Relaxed crystal structures

Li2La2V3O10 (I4/mmm), relaxed in r2SCAN+U:
{"group": "I4/mmm", "cell": {"a": 3.896, "c": 24.501}, "sites": [["Li", "4d", 0, 0.5, 0.25], ["La", "4e", 0, 0, 0.4174], ["V", "2a", 0, 0, 0], ["V", "4e", 0, 0, 0.1608], ["O", "4c", 0, 0.5, 0], ["O", "4e", 0, 0, 0.0749], ["O", "8g", 0, 0.5, 0.1475], ["O", "4e", 0, 0, 0.2302]]}

TiVO4 (Cm), relaxed in r2SCAN+U:
{"group": "Cm", "cell": {"a": 10.226, "b": 3.829, "c": 3.694, "beta": 110.49}, "sites": [["Ti", "2a", 0, 0, 0], ["V", "2a", 0.263, 0, 0.7098], ["O", "2a", 0.0526, 0, 0.5463], ["O", "2a", 0.223, 0, 0.214], ["O", "2a", 0.4612, 0, 0.9515], ["O", "2a", 0.8012, 0, 0.7953]]}

LiYVO4 (P4/nmm), relaxed in r2SCAN+U:
{"group": "P4/nmm", "origin": 1, "cell": {"a": 3.774, "c": 10.83}, "sites": [["Li", "2b", 0, 0, 0.5], ["Y", "2c", 0, 0.5, 0.8769], ["V", "2c", 0, 0.5, 0.2842], ["O", "4f", 0, 0, 0.2511], ["O", "2c", 0, 0.5, 0.0786], ["O", "2c", 0, 0.5, 0.4431]]}
